Relaxed point defects in Zr2Mo2C3 (C2/m)

Each is one defect in a periodic cell, named by the atoms that it adds and removes. Nearby atoms may have rearranged, and its site needn't be the most stable one. Unless it was free, the lattice is the bulk crystal's, which may come from another functional.

Mg in place of one C atom (C26MgMo18Zr18), relaxed in r2SCAN:
63
Lattice="0 -9.611 0 -7.2051 4.8055 5.2328 -9.3202 0 -5.193" pbc="T T T"
C -9.331 0 -5.161
Mo -8.299 -6.387 -3.443
Mo -8.299 -3.224 -3.443
Mo -8.297 0 -3.437
Mo -6.335 -7.615 -1.927
Mo -6.335 -1.996 -1.927
Mo -12.116 -6.402 -1.764
Mo -6.501 -4.806 -1.8
Mo -12.116 -3.209 -1.764
Mo -12.051 0 -1.771
C -2.384 -8.032 -1.296
C -7.88 -6.362 -1.329
C -13.406 -4.806 -1.283
C -2.381 -4.806 -1.305
C -7.88 -3.249 -1.329
C -13.384 -1.6 -1.318
C -2.384 -1.579 -1.296
C -13.384 1.6 -1.318
Mg -7.251 0 -0.952
Zr -3.966 -6.393 -0.765
Zr -9.48 -4.806 -0.807
Zr -15.01 -3.201 -0.789
Zr -3.966 -3.218 -0.765
Zr -9.561 -1.683 -0.823
Zr -15.005 0 -0.815
Zr -4.022 0 -0.818
Zr -9.561 1.683 -0.823
Zr -15.01 3.201 -0.789
C -11.029 -6.404 0.016
C -0.03 -6.41 -0.011
C -5.52 -4.806 0.021
C -11.029 -3.207 0.016
C -0.03 -3.201 -0.011
C -5.571 -1.576 -0.03
C -10.99 0 -0.004
C -5.571 1.576 -0.03
Zr -1.557 -8.007 0.833
Zr -7.076 -6.423 0.8
Zr -12.562 -4.806 0.84
Zr -1.551 -4.806 0.83
Zr -7.076 -3.188 0.8
Zr -12.555 -1.579 0.792
Zr -1.557 -1.604 0.833
Zr -12.555 1.579 0.792
C -3.168 -6.387 1.338
C -8.688 -4.806 1.342
C -14.191 -3.197 1.316
C -3.168 -3.224 1.338
C -8.652 -1.594 1.313
C -14.188 0 1.302
C -3.173 0 1.307
C -8.652 1.594 1.313
C -14.191 3.197 1.316
Zr -6.942 0 1.501
Mo -4.494 -4.806 1.785
Mo -9.982 -3.197 1.825
Mo -4.464 -1.581 1.79
Mo -9.941 0 1.754
Mo -4.464 1.581 1.79
Mo -9.982 3.197 1.825
Mo -8.288 -4.806 3.465
Mo -8.3 -1.602 3.476
Mo -8.3 1.602 3.476

Ir in place of one Zr atom (C27IrMo18Zr17), relaxed in r2SCAN:
63
Lattice="0 -9.611 0 -7.2051 4.8055 5.2328 -9.3202 0 -5.193" pbc="T T T"
C -9.315 -6.404 -5.188
C -9.315 -3.202 -5.188
Mo -8.206 -6.385 -3.44
Mo -8.206 -3.221 -3.44
Mo -8.156 0.002 -3.449
Mo -6.559 -7.986 -1.779
Mo -6.523 -4.803 -1.777
Mo -6.559 -1.621 -1.779
Mo -12.113 -6.378 -1.711
Mo -12.113 -3.229 -1.711
Mo -12.093 0.002 -1.721
C -2.363 -8.014 -1.277
C -7.854 -6.408 -1.302
C -13.426 -4.804 -1.329
C -2.354 -4.803 -1.295
C -7.854 -3.198 -1.302
C -13.381 -1.604 -1.266
C -2.363 -1.593 -1.277
C -7.863 0.002 -1.313
C -13.381 1.609 -1.266
Zr -3.969 -6.415 -0.793
Zr -9.441 -4.803 -0.806
Zr -15.008 -3.193 -0.784
Zr -3.969 -3.192 -0.793
Zr -9.458 -1.596 -0.812
Zr -15.003 0.002 -0.795
Zr -9.458 1.6 -0.811
Zr -15.008 3.197 -0.784
Zr -3.969 0.002 -0.745
C -16.507 -4.803 0.045
C -5.504 -4.803 0.012
C -5.503 -1.598 0.024
C -11.022 0.002 0.033
C -5.503 1.602 0.024
C -11.044 -6.332 0.068
C -11.044 -3.275 0.068
Ir -12.588 -4.803 0.64
Zr -1.518 -8.004 0.841
Zr -7.043 -6.403 0.829
Zr -1.521 -4.803 0.828
Zr -7.043 -3.204 0.829
Zr -12.512 -1.645 0.846
Zr -1.518 -1.603 0.841
Zr -7.04 0.002 0.83
Zr -12.512 1.649 0.846
C -8.662 -4.803 1.342
C -8.669 -1.601 1.322
C -14.143 0.002 1.332
C -3.148 0.002 1.348
C -8.669 1.605 1.322
C -3.143 -6.404 1.351
C -14.128 -3.225 1.352
C -3.143 -3.202 1.351
C -14.128 3.23 1.352
Mo -4.476 -4.803 1.759
Mo -9.957 -3.183 1.822
Mo -4.455 -1.608 1.811
Mo -9.978 0.002 1.82
Mo -4.455 1.613 1.811
Mo -9.957 3.188 1.822
Mo -8.285 -1.604 3.44
Mo -8.285 1.609 3.44
Mo -8.288 -4.803 3.47

Ir in place of one Mo atom (C27IrMo17Zr18), relaxed in r2SCAN:
63
Lattice="0 -9.611 0 -7.2051 4.8055 5.2328 -9.3202 0 -5.193" pbc="T T T"
C -9.31 -6.412 -5.186
C -9.31 -3.195 -5.186
Mo -8.238 -6.403 -3.42
Mo -8.238 -3.204 -3.42
Ir -8.271 0.002 -3.44
Mo -6.578 -8.033 -1.772
Mo -12.074 -6.403 -1.752
Mo -6.579 -4.803 -1.752
Mo -12.074 -3.204 -1.752
Mo -6.578 -1.573 -1.772
Mo -12.099 0.002 -1.754
C -2.346 -8.012 -1.301
C -7.874 -6.413 -1.301
C -13.381 -4.803 -1.265
C -2.356 -4.803 -1.312
C -7.874 -3.194 -1.301
C -13.377 -1.602 -1.279
C -2.346 -1.594 -1.301
C -7.883 0.002 -1.307
C -13.377 1.607 -1.279
Zr -3.985 -6.409 -0.81
Zr -9.484 -4.803 -0.773
Zr -14.971 -3.193 -0.766
Zr -3.985 -3.198 -0.81
Zr -9.479 -1.597 -0.798
Zr -14.997 0.002 -0.787
Zr -3.967 0.002 -0.802
Zr -9.479 1.602 -0.798
Zr -14.971 3.198 -0.766
C -5.511 -8.011 0.003
C -11.017 -6.4 0.035
C -5.507 -4.803 0.016
C -11.017 -3.207 0.035
C -5.511 -1.596 0.003
C -11.013 0.002 0.013
Zr -1.52 -8.005 0.836
Zr -7.04 -6.404 0.828
Zr -1.544 -4.803 0.802
Zr -7.04 -3.203 0.828
Zr -12.52 -1.587 0.838
Zr -1.52 -1.602 0.837
Zr -12.52 1.592 0.838
Zr -12.569 -4.803 0.867
Zr -7.031 0.002 0.852
C -3.143 -6.406 1.318
C -3.143 -3.2 1.319
C -8.66 -1.597 1.331
C -14.148 0.002 1.348
C -3.137 0.002 1.324
C -8.66 1.602 1.331
C -8.659 -4.803 1.351
C -14.144 -3.139 1.36
C -14.145 3.144 1.36
Mo -4.435 -4.803 1.793
Mo -9.955 -3.196 1.811
Mo -4.44 -1.602 1.79
Mo -9.958 0.002 1.813
Mo -4.44 1.606 1.79
Mo -9.955 3.201 1.811
Mo -8.246 -4.803 3.484
Mo -8.261 -1.6 3.452
Mo -8.261 1.604 3.453
C -7.208 -4.803 5.224

Ir in place of one C atom (C26IrMo18Zr18), relaxed in r2SCAN:
63
Lattice="0 -9.611 0 -7.2051 4.8055 5.2328 -9.3202 0 -5.193" pbc="T T T"
C -9.309 0.002 -5.153
Mo -8.291 -6.382 -3.438
Mo -8.291 -3.225 -3.438
Mo -8.253 0.002 -3.443
Mo -6.386 -7.576 -2.005
Mo -6.386 -2.03 -2.005
Mo -12.081 -6.408 -1.777
Mo -6.51 -4.803 -1.778
Mo -12.081 -3.199 -1.777
Mo -12.012 0.002 -1.775
C -2.39 -8.03 -1.282
C -7.897 -6.342 -1.31
C -13.385 -4.803 -1.304
C -2.403 -4.803 -1.277
C -7.897 -3.264 -1.31
C -13.375 -1.593 -1.332
C -2.39 -1.576 -1.282
C -13.375 1.597 -1.332
Ir -6.875 0.002 -0.96
Zr -4 -6.41 -0.756
Zr -9.484 -4.803 -0.8
Zr -15.009 -3.195 -0.812
Zr -4 -3.197 -0.756
Zr -9.458 -1.626 -0.786
Zr -15.004 0.002 -0.801
Zr -3.987 0.002 -0.827
Zr -9.458 1.63 -0.786
Zr -15.009 3.2 -0.812
C -11.006 -6.42 -0.004
C -0.033 -6.407 -0.01
C -5.536 -4.803 0.03
C -11.006 -3.187 -0.004
C -0.033 -3.2 -0.01
C -5.596 -1.559 0.004
C -10.97 0.002 -0.001
C -5.596 1.564 0.004
Zr -12.547 -1.571 0.747
Zr -12.547 1.575 0.747
Zr -1.55 -8.008 0.843
Zr -7.088 -6.419 0.831
Zr -12.554 -4.803 0.791
Zr -1.561 -4.803 0.842
Zr -7.088 -3.188 0.831
Zr -1.55 -1.598 0.842
C -3.173 -6.386 1.332
C -14.18 -3.188 1.258
C -3.173 -3.221 1.332
C -14.175 0.002 1.306
C -3.166 0.002 1.307
C -14.18 3.192 1.258
C -8.706 -4.803 1.357
C -8.697 -1.606 1.372
C -8.697 1.61 1.372
Zr -7.041 0.002 1.472
Mo -4.489 -4.803 1.792
Mo -10.02 -3.205 1.832
Mo -4.452 -1.576 1.796
Mo -10.005 0.002 1.806
Mo -4.453 1.581 1.796
Mo -10.02 3.209 1.832
Mo -8.284 -4.803 3.467
Mo -8.33 -1.618 3.515
Mo -8.33 1.622 3.515
